Relaxed structures from a DFT study of these cases:
- the reaction O-H* + HfCp(NMe2)3 → O-Hf(NMe2)3* + CpH (HfCp(NMe2)3 = (cyclopentadienyl)tris(dimethylamido)hafnium) on amorphous HfO2 with 6.7 OH per nm²
- the reaction O-H* + HfCp(NMe2)3 → O-Hf(C5H5)(NMe2)2* + HNMe2 (HfCp(NMe2)3 = (cyclopentadienyl)tris(dimethylamido)hafnium) on amorphous HfO2 with 6.7 OH per nm²
- the reaction HfCp(NMe2)3 → Hf(C5H5)(NMe2)2* + NMe2* (HfCp(NMe2)3 = (cyclopentadienyl)tris(dimethylamido)hafnium) on amorphous HfO2 with 6.7 OH per nm²
- (cyclopentadienyl)tris(dimethylamido)hafnium adsorbed on amorphous HfO2 with 6.7 OH per nm²

They can include metastable forms and reference structures, such as a clean host or a free molecule. Learned potentials proposed many of the starting structures, and made any amorphous part.

A slab (C11H37Hf29N3O63), relaxed in r2SCAN+rVV10 with the first 49 atoms held:
143
Lattice="11.0452 0 0 -0.3012 10.8186 0 0 0 35" pbc="T T F"
H 3.936 6.808 6
O 4.146 7.474 6.655
H 0.503 1.544 7.021
H 2.618 3.776 7.006
O 1.034 0.885 7.479
O 1.971 3.436 7.627
H 6.892 8.544 7.691
O 1.544 9.102 7.87
O 9.528 8.735 8.066
Hf 3.057 7.979 8.209
H 4.377 10.627 8.22
O 2.018 6.307 8.3
O 4.565 9.685 8.312
O 6.901 8.256 8.61
Hf -0.088 9.996 8.558
O 10.165 4.413 8.75
Hf 2.333 1.742 8.914
O 4.261 1.958 8.916
Hf 1.026 4.792 8.981
H 6.879 6.044 8.958
O 9.872 0.572 9.287
O 6.962 5.309 9.578
O 7.57 2.533 9.751
Hf 8.725 8.243 9.782
O 1.72 0.124 9.932
Hf 5.617 9.168 10.042
O 1.548 3.061 10.13
Hf 8.717 4.309 10.109
O 3.958 7.954 10.117
Hf 5.618 2.347 10.356
O 9.403 6.454 10.39
O 10.53 9.066 10.431
O 5.564 0.263 10.567
Hf 8.797 1.012 10.78
O 7.66 9.826 10.836
O 0.983 5.385 10.872
O 5.046 4.194 10.951
O 6.887 7.56 10.973
O 9.74 2.813 11.216
Hf 6.206 5.764 11.69
O 1.466 8.172 11.661
Hf 0.732 10.249 11.7
Hf -0.152 6.857 11.828
Hf 0.517 3.438 11.92
O 7.726 4.499 11.956
O 4.279 2.08 12.061
O 6.846 1.814 12.203
Hf 3.387 7.977 12.179
O 5.192 9.052 12.168
O 9.968 0.185 12.26
O 1.005 1.496 12.361
O 4.177 6.14 12.353
O 10.28 5.05 12.603
O 2.782 10.188 12.577
Hf 5.158 0.31 12.651
Hf 4.037 3.949 12.798
O 9.413 8.109 12.821
Hf 7.38 8.686 12.756
O 2.058 4.091 13.139
O 6.781 6.878 13.454
O 6.709 10.463 13.486
Hf 7.437 3.17 13.593
O 5.79 4.365 13.607
O 0.435 9.913 13.732
O 0.423 6.85 13.933
Hf 10.755 1.069 13.994
O -0.054 3.157 14.179
O 8.831 1.772 14.317
O 3.009 8.095 14.265
O 4.474 0.066 14.563
O 3.828 2.742 14.591
Hf 10.273 5.149 14.592
Hf 2.249 10.085 14.748
Hf 10.155 8.621 14.762
O 8.299 4.728 14.853
O 7.888 8.732 14.899
O 6.467 1.914 14.982
H 5.575 5.192 15.002
O 1.513 1.222 15.09
Hf 1.891 3.326 15.051
Hf 7.831 0.193 15.156
O 3.217 5.159 15.292
Hf 7.506 6.658 15.37
Hf 1.935 6.813 15.414
O 9.563 10.528 15.383
O 9.541 6.845 15.624
Hf 4.716 1.577 15.927
O 0.782 4.971 15.858
O 5.753 5.636 15.884
O 0.983 8.64 15.867
O 3.333 0.04 16.688
O 6.444 0.152 16.734
O 2.934 3.028 16.952
H 6.351 3.388 17.032
Hf 4.159 4.957 17.106
O 5.42 3.192 17.184
H 5.921 10.144 17.177
H 2.616 0.239 17.298
O 2.908 6.705 17.264
O 7.266 7.231 17.335
H 2.45 2.794 17.749
H 8.043 7.602 17.759
H 3.063 7.249 18.082
H 4.022 9.521 18.111
H 6.143 6.451 18.152
H 1.496 4.836 18.314
O 5.345 5.952 18.49
H 5.419 8.53 18.565
C 4.526 9.029 18.949
H 1.889 9.08 18.986
C 1.909 4.52 19.276
N 3.384 4.606 19.275
H 3.705 2.483 19.385
H 1.565 3.494 19.471
N 3.634 8.063 19.585
H 4.845 9.813 19.655
H 5.099 3.476 19.756
C 4.015 3.419 19.876
H 7.559 5.548 19.927
C 2.361 8.696 19.902
H 1.457 5.157 20.038
H 7.113 8.178 20.113
Hf 4.432 6.323 20.389
H 1.682 7.976 20.357
H 2.481 9.545 20.593
C 7.016 6.043 20.717
C 6.766 7.426 20.804
H 3.793 3.303 20.944
H 2.214 4.061 21.779
C 6.363 5.41 21.798
N 2.902 6.059 21.799
H 6.364 4.351 22.013
C 5.982 7.659 21.962
H 3.314 8.07 22.334
H 5.641 8.622 22.311
C 2.167 4.962 22.384
H 1.102 5.208 22.519
C 5.74 6.415 22.579
C 2.749 7.204 22.684
H 1.695 7.515 22.747
H 2.558 4.71 23.385
H 5.175 6.249 23.482
H 3.08 6.983 23.712

A slab (C11H37Hf29N3O63), relaxed in r2SCAN+rVV10 with the first 49 atoms held:
143
Lattice="11.0452 0 0 -0.3012 10.8186 0 0 0 35" pbc="T T F"
H 3.936 6.808 6
O 4.146 7.474 6.655
H 0.503 1.544 7.021
H 2.618 3.776 7.006
O 1.034 0.885 7.479
O 1.971 3.436 7.627
H 6.892 8.544 7.691
O 1.544 9.102 7.87
O 9.528 8.735 8.066
Hf 3.057 7.979 8.209
H 4.377 10.627 8.22
O 2.018 6.307 8.3
O 4.565 9.685 8.312
O 6.901 8.256 8.61
Hf -0.088 9.996 8.558
O 10.165 4.413 8.75
Hf 2.333 1.742 8.914
O 4.261 1.958 8.916
Hf 1.026 4.792 8.981
H 6.879 6.044 8.958
O 9.872 0.572 9.287
O 6.962 5.309 9.578
O 7.57 2.533 9.751
Hf 8.725 8.243 9.782
O 1.72 0.124 9.932
Hf 5.617 9.168 10.042
O 1.548 3.061 10.13
Hf 8.717 4.309 10.109
O 3.958 7.954 10.117
Hf 5.618 2.347 10.356
O 9.403 6.454 10.39
O 10.53 9.066 10.431
O 5.564 0.263 10.567
Hf 8.797 1.012 10.78
O 7.66 9.826 10.836
O 0.983 5.385 10.872
O 5.046 4.194 10.951
O 6.887 7.56 10.973
O 9.74 2.813 11.216
Hf 6.206 5.764 11.69
O 1.466 8.172 11.661
Hf 0.732 10.249 11.7
Hf -0.152 6.857 11.828
Hf 0.517 3.438 11.92
O 7.726 4.499 11.956
O 4.279 2.08 12.061
O 6.846 1.814 12.203
Hf 3.387 7.977 12.179
O 5.192 9.052 12.168
O 9.967 0.171 12.256
O 4.185 6.127 12.337
O 0.996 1.483 12.351
Hf 5.152 0.3 12.636
O 10.285 5.04 12.588
O 2.795 10.192 12.562
Hf 7.383 8.685 12.75
Hf 4.039 3.979 12.821
O 9.405 8.108 12.812
O 2.071 3.959 13.125
O 6.774 6.873 13.451
O 6.715 10.461 13.482
Hf 7.491 3.15 13.577
O 5.813 4.306 13.611
O 0.455 9.915 13.728
O 0.397 6.868 13.914
Hf 10.779 1.061 13.985
O -0.067 3.156 14.191
O 8.857 1.741 14.278
O 3.026 8.125 14.26
O 4.495 0.054 14.552
Hf 10.279 5.165 14.572
O 8.312 4.732 14.815
Hf 10.181 8.603 14.755
Hf 2.264 10.073 14.755
O 3.862 2.779 14.879
H 5.727 5.038 14.873
O 7.898 8.729 14.896
O 6.55 1.902 15.035
O 3.257 5.219 14.966
Hf 7.888 0.156 15.141
O 1.533 1.229 15.092
Hf 1.872 3.303 15.078
Hf 7.515 6.646 15.354
Hf 1.963 6.808 15.439
O 9.598 10.515 15.381
O 9.537 6.842 15.639
O 0.791 5.01 15.813
O 5.816 5.51 15.782
O 0.992 8.648 15.852
Hf 4.865 1.46 15.968
O 3.376 0.02 16.707
O 6.524 0.063 16.746
Hf 4.116 4.956 16.799
O 2.496 3.546 17.146
O 2.898 6.486 17.183
H 6.018 10.034 17.157
H 2.686 0.256 17.336
O 7.136 7.182 17.31
O 5.065 3.011 17.424
H 1.756 4.048 17.513
H 7.882 7.507 17.819
H 5.893 3.145 17.898
H 6.034 6.276 18.049
O 5.261 5.745 18.415
H 4.245 9.532 18.429
H 7.294 4.652 18.474
H 3.425 7.337 18.621
H 5.59 8.375 18.592
C 4.731 8.816 19.103
H 3.678 3.296 19.393
C 7.673 4.431 19.471
H 8.746 4.681 19.473
N 3.787 7.757 19.496
H 7.618 3.337 19.637
H 2.244 9.206 19.619
H 1.949 5.316 19.762
H 5.077 9.341 19.994
C 2.648 8.364 20.193
C 3.58 3.895 20.287
H 1.855 7.629 20.322
C 2.666 4.954 20.486
N 6.961 5.17 20.491
Hf 5.027 5.96 20.492
H 7.367 7.741 20.796
H 2.961 8.727 21.173
C 4.367 3.77 21.457
H 5.166 3.06 21.612
H 6.701 9.176 21.607
C 6.853 8.089 21.694
C 7.605 4.918 21.768
H 8.653 5.258 21.765
C 2.883 5.482 21.779
N 5.6 7.379 21.886
H 7.627 3.841 22.009
H 2.342 6.3 22.229
C 3.933 4.749 22.382
H 7.533 7.932 22.547
H 7.088 5.433 22.578
H 4.766 8.952 23.034
C 4.967 7.869 23.09
H 4.019 7.368 23.282
H 4.342 4.917 23.367
H 5.612 7.721 23.972

A slab (C11H37Hf29N3O63), relaxed in r2SCAN+rVV10 with the first 49 atoms held:
143
Lattice="11.0452 0 0 -0.3012 10.8186 0 0 0 35" pbc="T T F"
H 3.936 6.808 6
O 4.146 7.474 6.655
H 0.503 1.544 7.021
H 2.618 3.776 7.006
O 1.034 0.885 7.479
O 1.971 3.436 7.627
H 6.892 8.544 7.691
O 1.544 9.102 7.87
O 9.528 8.735 8.066
Hf 3.057 7.979 8.209
H 4.377 10.627 8.22
O 2.018 6.307 8.3
O 4.565 9.685 8.312
O 6.901 8.256 8.61
Hf -0.088 9.996 8.558
O 10.165 4.413 8.75
Hf 2.333 1.742 8.914
O 4.261 1.958 8.916
Hf 1.026 4.792 8.981
H 6.879 6.044 8.958
O 9.872 0.572 9.287
O 6.962 5.309 9.578
O 7.57 2.533 9.751
Hf 8.725 8.243 9.782
O 1.72 0.124 9.932
Hf 5.617 9.168 10.042
O 1.548 3.061 10.13
Hf 8.717 4.309 10.109
O 3.958 7.954 10.117
Hf 5.618 2.347 10.356
O 9.403 6.454 10.39
O 10.53 9.066 10.431
O 5.564 0.263 10.567
Hf 8.797 1.012 10.78
O 7.66 9.826 10.836
O 0.983 5.385 10.872
O 5.046 4.194 10.951
O 6.887 7.56 10.973
O 9.74 2.813 11.216
Hf 6.206 5.764 11.69
O 1.466 8.172 11.661
Hf 0.732 10.249 11.7
Hf -0.152 6.857 11.828
Hf 0.517 3.438 11.92
O 7.726 4.499 11.956
O 4.279 2.08 12.061
O 6.846 1.814 12.203
Hf 3.387 7.977 12.179
O 5.192 9.052 12.168
O 9.964 0.163 12.258
O 0.985 1.482 12.343
O 4.173 6.113 12.33
O 2.795 10.179 12.546
Hf 5.15 0.298 12.634
O 10.302 5.039 12.601
Hf 7.386 8.704 12.74
Hf 4.03 3.998 12.782
O 9.408 8.088 12.793
O 2.085 3.895 13.161
O 6.728 6.895 13.461
O 6.694 10.464 13.485
Hf 7.49 3.13 13.597
O 5.785 4.254 13.607
O 0.453 9.904 13.73
O 0.389 6.873 13.927
Hf 10.794 1.064 13.994
O 8.865 1.728 14.243
O -0.067 3.157 14.236
O 3.018 8.112 14.242
O 4.438 0.136 14.529
Hf 10.233 5.152 14.587
O 8.282 4.722 14.77
Hf 10.162 8.594 14.755
O 7.948 8.767 14.829
Hf 2.252 10.085 14.762
H 5.819 4.855 14.927
O 3.223 5.209 15.032
Hf 7.917 0.14 15.135
O 1.572 1.225 15.074
O 6.58 1.878 15.102
O 3.903 2.851 15.22
Hf 1.869 3.326 15.157
Hf 7.418 6.706 15.357
Hf 1.94 6.8 15.381
O 9.631 10.52 15.393
O 9.458 6.84 15.643
O 0.763 5.053 15.824
O 5.911 5.291 15.851
O 0.998 8.621 15.866
Hf 4.923 1.349 16.07
O 3.108 10.707 16.713
O 6.219 10.671 16.678
Hf 4.21 4.679 16.82
O 6.596 7.671 16.914
H 6.107 9.729 16.919
H 7.631 3.73 16.975
O 2.379 3.57 17.242
O 2.952 6.455 17.188
H 2.479 10.81 17.433
H 6.016 7.154 17.496
O 5.07 2.821 17.566
C 8.44 3.374 17.597
H 1.685 4.134 17.605
H 7.972 1.2 17.806
C 8.634 2.031 18.014
H 9.644 5.207 18.004
H 3.175 6.937 17.988
C 9.49 4.147 18.144
H 5.544 2.776 18.437
O 4.953 5.562 18.478
H 8.019 6.387 18.726
C 9.8 1.98 18.816
C 10.324 3.29 18.9
H 5.697 5.223 18.992
H 10.204 1.098 19.29
H 5.173 0.639 19.43
H 0.158 3.591 19.451
H 6.915 0.502 19.699
C 7.799 6.501 19.785
H 6.913 7.144 19.859
C 6.002 0.965 20.078
N 6.114 2.42 20.115
H 4.015 2.706 20.121
Hf 8.021 3.262 20.058
H 8.635 7.037 20.259
N 7.564 5.22 20.425
C 4.906 2.99 20.7
H 4.954 4.077 20.715
H 5.811 0.556 21.08
H 10.896 2.418 21.352
H 4.754 2.631 21.73
N 8.831 2.466 21.769
C 7.117 5.441 21.796
H 6.174 6.005 21.814
C 10.197 2.167 22.147
H 6.94 4.498 22.322
H 10.322 1.099 22.386
H 7.859 6.007 22.375
H 6.898 2.262 22.603
C 7.946 2.11 22.867
H 10.496 2.731 23.043
H 8.065 1.051 23.142
H 8.158 2.704 23.769

A slab (C11H37Hf29N3O63), relaxed in r2SCAN+rVV10 with the first 49 atoms held:
143
Lattice="11.0452 0 0 -0.3012 10.8186 0 0 0 35" pbc="T T F"
H 3.936 6.808 6
O 4.146 7.474 6.655
H 0.503 1.544 7.021
H 2.618 3.776 7.006
O 1.034 0.885 7.479
O 1.971 3.436 7.627
H 6.892 8.544 7.691
O 1.544 9.102 7.87
O 9.528 8.735 8.066
Hf 3.057 7.979 8.209
H 4.377 10.627 8.22
O 2.018 6.307 8.3
O 4.565 9.685 8.312
O 6.901 8.256 8.61
Hf -0.088 9.996 8.558
O 10.165 4.413 8.75
Hf 2.333 1.742 8.914
O 4.261 1.958 8.916
Hf 1.026 4.792 8.981
H 6.879 6.044 8.958
O 9.872 0.572 9.287
O 6.962 5.309 9.578
O 7.57 2.533 9.751
Hf 8.725 8.243 9.782
O 1.72 0.124 9.932
Hf 5.617 9.168 10.042
O 1.548 3.061 10.13
Hf 8.717 4.309 10.109
O 3.958 7.954 10.117
Hf 5.618 2.347 10.356
O 9.403 6.454 10.39
O 10.53 9.066 10.431
O 5.564 0.263 10.567
Hf 8.797 1.012 10.78
O 7.66 9.826 10.836
O 0.983 5.385 10.872
O 5.046 4.194 10.951
O 6.887 7.56 10.973
O 9.74 2.813 11.216
Hf 6.206 5.764 11.69
O 1.466 8.172 11.661
Hf 0.732 10.249 11.7
Hf -0.152 6.857 11.828
Hf 0.517 3.438 11.92
O 7.726 4.499 11.956
O 4.279 2.08 12.061
O 6.846 1.814 12.203
Hf 3.387 7.977 12.179
O 5.192 9.052 12.168
O 9.979 0.169 12.247
O 4.178 6.125 12.348
O 1.003 1.493 12.353
Hf 5.162 0.301 12.632
O 10.289 5.045 12.6
O 2.786 10.188 12.556
Hf 4.041 3.956 12.819
O 9.408 8.103 12.797
Hf 7.381 8.698 12.75
O 2.072 3.997 13.149
O 6.749 6.897 13.476
O 6.701 10.467 13.493
Hf 7.491 3.153 13.59
O 5.81 4.314 13.603
O 0.447 9.915 13.733
O 0.387 6.878 13.923
Hf 10.779 1.068 13.977
O 8.856 1.736 14.241
O -0.058 3.161 14.206
O 3.004 8.119 14.247
O 4.462 0.083 14.531
Hf 10.238 5.153 14.584
Hf 10.147 8.609 14.749
O 8.295 4.715 14.81
Hf 2.25 10.091 14.756
O 3.879 2.804 14.857
H 5.803 4.897 14.929
O 7.942 8.771 14.85
O 1.532 1.236 15.102
O 6.55 1.906 15.058
Hf 1.878 3.338 15.111
O 3.226 5.238 15.108
Hf 7.889 0.168 15.152
Hf 7.448 6.71 15.389
Hf 1.912 6.826 15.375
O 9.616 10.534 15.392
O 9.488 6.846 15.636
O 0.778 5.035 15.821
O 5.891 5.344 15.856
O 0.988 8.64 15.867
Hf 4.846 1.444 15.971
H 10.688 1.969 16.673
O 3.079 10.811 16.701
O 6.151 10.784 16.668
Hf 4.206 4.845 16.867
O 6.731 7.622 17.016
H 5.993 9.874 16.969
O 2.626 3.399 17.136
O 2.96 6.601 17.188
H 2.715 0.184 17.37
C 9.941 2.315 17.372
O 5.238 2.998 17.427
H 6.191 3.116 17.544
H 10.38 4.488 17.557
H 6.156 7.139 17.628
H 0.021 10.77 17.595
H 8.901 0.417 17.929
H 2.049 3.376 17.933
C 9.786 3.636 17.856
C 8.995 1.489 18.028
H 3.122 7.126 17.975
H 1.176 9.786 18.506
C 0.183 10.258 18.544
O 4.898 5.704 18.565
H 10.506 9.428 18.597
C 8.745 3.628 18.813
C 8.253 2.303 18.919
H 5.528 5.216 19.101
H 2.08 5.332 19.225
H 8.401 4.482 19.38
H 0.334 5.267 19.495
H 7.466 1.966 19.578
N 0.372 0.332 19.685
Hf 10.685 2.232 19.765
N 1.33 3.423 19.776
H 3.455 3.353 19.756
C 1.294 4.879 19.841
H 2.651 1.843 20.219
C 2.6 2.929 20.303
H 1.504 10.104 20.835
H 1.45 5.237 20.869
C 0.46 10.444 20.897
H -0.161 9.549 21.053
H 2.726 3.202 21.362
H 8.753 0.784 21.455
N 10.113 2.372 21.712
H 0.663 0.267 21.773
C 9.046 1.526 22.205
H 0.329 3.924 22.339
H 8.148 2.102 22.478
C 10.558 3.308 22.719
H 9.748 3.98 23.043
H 9.363 0.969 23.099
H 10.921 2.786 23.617

A slab (C11H37Hf29N3O63), relaxed in r2SCAN+rVV10 with the first 49 atoms held:
143
Lattice="11.0452 0 0 -0.3012 10.8186 0 0 0 35" pbc="T T F"
H 3.936 6.808 6
O 4.146 7.474 6.655
H 0.503 1.544 7.021
H 2.618 3.776 7.006
O 1.034 0.885 7.479
O 1.971 3.436 7.627
H 6.892 8.544 7.691
O 1.544 9.102 7.87
O 9.528 8.735 8.066
Hf 3.057 7.979 8.209
H 4.377 10.627 8.22
O 2.018 6.307 8.3
O 4.565 9.685 8.312
O 6.901 8.256 8.61
Hf -0.088 9.996 8.558
O 10.165 4.413 8.75
Hf 2.333 1.742 8.914
O 4.261 1.958 8.916
Hf 1.026 4.792 8.981
H 6.879 6.044 8.958
O 9.872 0.572 9.287
O 6.962 5.309 9.578
O 7.57 2.533 9.751
Hf 8.725 8.243 9.782
O 1.72 0.124 9.932
Hf 5.617 9.168 10.042
O 1.548 3.061 10.13
Hf 8.717 4.309 10.109
O 3.958 7.954 10.117
Hf 5.618 2.347 10.356
O 9.403 6.454 10.39
O 10.53 9.066 10.431
O 5.564 0.263 10.567
Hf 8.797 1.012 10.78
O 7.66 9.826 10.836
O 0.983 5.385 10.872
O 5.046 4.194 10.951
O 6.887 7.56 10.973
O 9.74 2.813 11.216
Hf 6.206 5.764 11.69
O 1.466 8.172 11.661
Hf 0.732 10.249 11.7
Hf -0.152 6.857 11.828
Hf 0.517 3.438 11.92
O 7.726 4.499 11.956
O 4.279 2.08 12.061
O 6.846 1.814 12.203
Hf 3.387 7.977 12.179
O 5.192 9.052 12.168
O 9.968 0.184 12.264
O 1.006 1.496 12.362
O 4.177 6.137 12.356
Hf 5.149 0.306 12.648
O 10.282 5.046 12.606
O 2.784 10.187 12.575
Hf 7.383 8.701 12.746
Hf 4.037 3.945 12.803
O 9.415 8.109 12.807
O 2.06 4.093 13.149
O 6.775 6.892 13.456
O 6.697 10.471 13.486
Hf 7.44 3.167 13.595
O 5.791 4.363 13.607
O 0.44 9.912 13.736
O 0.403 6.855 13.928
Hf 10.766 1.068 14
O -0.049 3.153 14.192
O 8.836 1.769 14.306
O 3.011 8.093 14.255
O 4.466 0.082 14.56
O 3.835 2.747 14.615
Hf 10.256 5.145 14.595
Hf 10.15 8.621 14.754
Hf 2.251 10.088 14.763
O 8.289 4.726 14.853
O 7.913 8.757 14.861
O 6.476 1.92 15.006
H 5.609 5.13 15.018
Hf 7.843 0.19 15.15
O 1.536 1.213 15.097
Hf 1.896 3.331 15.069
O 3.221 5.16 15.317
Hf 7.482 6.681 15.356
Hf 1.923 6.803 15.375
O 9.577 10.533 15.392
O 9.513 6.849 15.624
O 0.774 4.983 15.848
Hf 4.729 1.565 15.94
O 5.777 5.592 15.894
O 0.989 8.624 15.868
O 6.457 0.118 16.723
O 3.098 10.792 16.714
O 2.903 3.071 16.98
H 6.338 3.381 17.066
Hf 4.169 4.964 17.131
H 5.935 10.081 17.109
O 5.406 3.189 17.217
O 2.889 6.707 17.237
O 7.066 7.478 17.207
H 2.747 0.087 17.412
H 7.77 7.926 17.681
H 2.435 2.82 17.782
H 2.982 7.357 17.936
H 6.052 6.653 18.052
O 5.333 6.068 18.441
H 4.411 8.961 18.746
H 7.478 5.28 18.964
H 1.559 5.548 19.1
H 1.492 3.788 19.195
H 3.606 2.49 19.286
N 3.452 4.632 19.343
H 1.982 7.923 19.349
C 2.009 4.682 19.585
H 8.578 6.496 19.637
C 4.079 8.62 19.717
H 5.037 3.317 19.875
C 3.945 3.354 19.881
C 7.859 5.699 19.894
C 2.823 8.047 20.017
H 8.439 4.915 20.41
Hf 4.739 6.213 20.472
H 1.781 4.715 20.66
N 6.787 6.181 20.734
H 3.601 3.201 20.907
C 4.833 8.662 20.915
H 5.837 9.044 21.017
C 2.803 7.722 21.388
H 8.015 7.532 21.809
H 6.393 4.076 21.918
H 1.962 7.295 21.912
C 7.344 6.674 21.979
C 4.039 8.111 21.951
N 4.571 5.087 22.23
H 7.94 5.901 22.489
H 5.107 3.063 22.598
C 5.544 4.075 22.601
H 6.56 6.985 22.67
H 2.73 5.774 23.012
H 4.327 8 22.985
H 2.975 4.031 23.152
C 3.484 5.01 23.185
H 5.921 4.247 23.621
H 3.853 5.128 24.217

A slab (C11H37Hf29N3O63), relaxed in r2SCAN+rVV10 with the first 49 atoms held:
143
Lattice="11.0452 0 0 -0.3012 10.8186 0 0 0 35" pbc="T T F"
H 3.936 6.808 6
O 4.146 7.474 6.655
H 0.503 1.544 7.021
H 2.618 3.776 7.006
O 1.034 0.885 7.479
O 1.971 3.436 7.627
H 6.892 8.544 7.691
O 1.544 9.102 7.87
O 9.528 8.735 8.066
Hf 3.057 7.979 8.209
H 4.377 10.627 8.22
O 2.018 6.307 8.3
O 4.565 9.685 8.312
O 6.901 8.256 8.61
Hf -0.088 9.996 8.558
O 10.165 4.413 8.75
Hf 2.333 1.742 8.914
O 4.261 1.958 8.916
Hf 1.026 4.792 8.981
H 6.879 6.044 8.958
O 9.872 0.572 9.287
O 6.962 5.309 9.578
O 7.57 2.533 9.751
Hf 8.725 8.243 9.782
O 1.72 0.124 9.932
Hf 5.617 9.168 10.042
O 1.548 3.061 10.13
Hf 8.717 4.309 10.109
O 3.958 7.954 10.117
Hf 5.618 2.347 10.356
O 9.403 6.454 10.39
O 10.53 9.066 10.431
O 5.564 0.263 10.567
Hf 8.797 1.012 10.78
O 7.66 9.826 10.836
O 0.983 5.385 10.872
O 5.046 4.194 10.951
O 6.887 7.56 10.973
O 9.74 2.813 11.216
Hf 6.206 5.764 11.69
O 1.466 8.172 11.661
Hf 0.732 10.249 11.7
Hf -0.152 6.857 11.828
Hf 0.517 3.438 11.92
O 7.726 4.499 11.956
O 4.279 2.08 12.061
O 6.846 1.814 12.203
Hf 3.387 7.977 12.179
O 5.192 9.052 12.168
O 9.953 0.167 12.266
O 0.976 1.479 12.338
O 4.17 6.112 12.33
O 2.798 10.182 12.549
Hf 5.149 0.3 12.637
O 10.3 5.036 12.593
Hf 7.381 8.693 12.745
Hf 4.021 4.003 12.768
O 9.405 8.089 12.792
O 2.083 3.871 13.164
O 6.729 6.883 13.466
O 6.691 10.459 13.484
Hf 7.48 3.126 13.607
O 5.772 4.238 13.604
O 0.453 9.904 13.728
O 0.392 6.873 13.915
Hf 10.791 1.064 13.991
O -0.073 3.157 14.247
O 3.017 8.112 14.238
O 8.862 1.731 14.283
O 4.439 0.147 14.538
Hf 10.234 5.155 14.576
O 8.289 4.701 14.794
Hf 10.161 8.592 14.751
O 7.934 8.756 14.838
Hf 2.252 10.091 14.763
H 5.788 4.874 14.905
O 3.197 5.193 15.016
Hf 7.908 0.124 15.138
O 1.576 1.225 15.062
O 6.562 1.862 15.089
Hf 1.863 3.342 15.177
O 3.894 2.854 15.291
Hf 7.422 6.689 15.379
Hf 1.938 6.803 15.376
O 9.625 10.511 15.381
O 9.467 6.838 15.627
O 0.749 5.061 15.827
O 5.875 5.319 15.823
O 0.993 8.622 15.863
Hf 4.927 1.344 16.093
O 3.118 10.691 16.716
O 6.266 10.719 16.731
H 8.86 2.892 16.845
Hf 4.204 4.683 16.811
O 6.691 7.608 16.997
H 6.165 9.797 17.033
O 3.022 6.506 17.14
H 0.639 0.9 17.323
O 2.381 3.586 17.253
H 8.951 5.466 17.524
H 2.525 10.737 17.473
H 9.961 1.081 17.621
O 5.107 2.835 17.597
H 6.113 7.088 17.579
H 1.692 4.056 17.748
C 8.549 3.299 17.797
H 3.252 6.993 17.936
C 10.915 0.882 18.107
C 8.568 4.665 18.139
H 5.858 2.909 18.2
H 0.815 6.894 18.395
O 4.948 5.556 18.477
H 10.575 10.672 18.497
H 10.141 6.677 18.718
C 8.03 2.576 18.903
H 7.907 1.503 18.96
H 5.665 5.151 18.974
H 2.26 1.681 19.124
N 0.141 1.839 19.159
C 0.088 6.567 19.151
C 8.06 4.802 19.454
N 0.344 5.208 19.59
H 2.461 5.461 19.557
C 1.406 1.499 19.795
Hf 10.207 3.536 19.756
C 7.714 3.509 19.925
H 7.971 5.729 20.005
H 0.167 7.27 19.995
H 1.416 0.437 20.086
C 1.653 5.148 20.231
H 1.888 4.137 20.568
H 1.562 2.082 20.706
H 7.311 3.273 20.899
H 1.69 5.806 21.113
H 10.127 1.184 21.697
N 10.337 3.27 21.774
H 10.512 5.311 22.228
C 10.102 1.998 22.425
C 10.333 4.357 22.73
H 9.127 1.969 22.938
H 10.87 1.794 23.187
H 9.374 4.43 23.267
H 0.071 4.223 23.491
